Relaxed surfaces of K2UO4 (I4/mmm)

Miller indices refer to the conventional cell with roughly a = 4.3 Å, c = 13.1 Å. A slab's termination, or an adsorbate's site, needn't be the most stable one. Unless it was free, the lattice is the bulk crystal's, which may come from another functional.

A (001) slab (4 K, 8 O and 2 U atoms), relaxed in r2SCAN+rVV10:
14
Lattice="4.3233 0 0 0 4.3233 0 0 0 26.0763" pbc="T T F"
K 0 0 7.809
O 2.162 2.162 7.839
O 2.162 0 9.746
O 0 2.162 9.746
U 2.162 2.162 9.755
K 0 0 11.744
O 2.162 2.162 11.685
K 2.162 2.162 14.333
O 0 0 14.391
U 0 0 16.321
O 2.162 0 16.331
O 0 2.162 16.331
O 0 0 18.238
K 2.162 2.162 18.267

A (001) slab (6 K, 12 O and 3 U atoms), relaxed in r2SCAN+rVV10 with the first 7 atoms held:
21
Lattice="4.3233 0 0 0 4.3233 0 0 0 32.6329" pbc="T T F"
K 2.162 2.162 14.337
O 0 0 14.388
U 0 0 16.316
O 2.162 0 16.316
O 0 2.162 16.316
O 0 0 18.245
K 2.162 2.162 18.296
K 0 0 7.809
O 2.162 2.162 7.839
O 2.162 0 9.746
O 0 2.162 9.746
U 2.162 2.162 9.755
K 0 0 11.744
O 2.162 2.162 11.685
K 0 0 20.889
O 2.162 2.162 20.948
O 2.162 0 22.887
O 0 2.162 22.887
U 2.162 2.162 22.878
K 0 0 24.824
O 2.162 2.162 24.794
